Relaxed surfaces of Pd4MnH (P4/mmm)

Miller indices refer to the conventional cell with roughly a = 3.9 Å, c = 19.8 Å. A slab's termination, or an adsorbate's site, needn't be the most stable one. Unless it was free, the lattice is the bulk crystal's, which may come from another functional.

A (001) slab (8 H, 8 Mn and 32 Pd atoms, net moment 0.1 μB), relaxed in r2SCAN with the first 33 atoms held:
48
Lattice="3.9527 0 0 0 3.9527 0 0 0 51.8617" pbc="T T F"
Pd 1.976 0 13.126
Pd 0 1.976 13.126
H 1.976 1.976 13.09
Mn 0 0 15.119
Pd 1.976 1.976 15.097
Pd 1.976 0 17.027
Pd 0 1.976 17.027
Mn 0 0 18.935
Pd 1.976 1.976 18.957
Pd 1.976 0 20.928
Pd 0 1.976 20.928
H 1.976 1.976 20.964
Mn 0 0 22.926
Pd 1.976 1.976 22.912
Pd 1.976 0 24.886
Pd 0 1.976 24.886
H 1.976 1.976 24.948
Pd 0 0 26.914
Pd 1.976 1.976 26.914
Pd 1.976 0 28.941
Pd 0 1.976 28.941
H 1.976 1.976 28.88
Mn 0 0 30.901
Pd 1.976 1.976 30.916
Pd 1.976 0 32.9
Pd 0 1.976 32.9
H 1.976 1.976 32.864
Mn 0 0 34.893
Pd 1.976 1.976 34.871
Pd 1.976 0 36.801
Pd 0 1.976 36.801
Mn 0 0 38.709
Pd 1.976 1.976 38.731
Pd 1.976 1.976 7.127
Pd 0 0 7.206
H 1.976 1.976 8.844
Pd 1.976 0 9.189
Pd 0 1.976 9.189
Mn 0 0 11.124
Pd 1.976 1.976 11.145
Pd 1.976 0 40.691
Pd 0 1.976 40.691
H 1.976 1.976 40.826
Mn 0 0 42.718
Pd 1.976 1.976 42.693
Pd 1.976 0 44.626
Pd 0 1.976 44.626
H 1.976 1.976 44.797
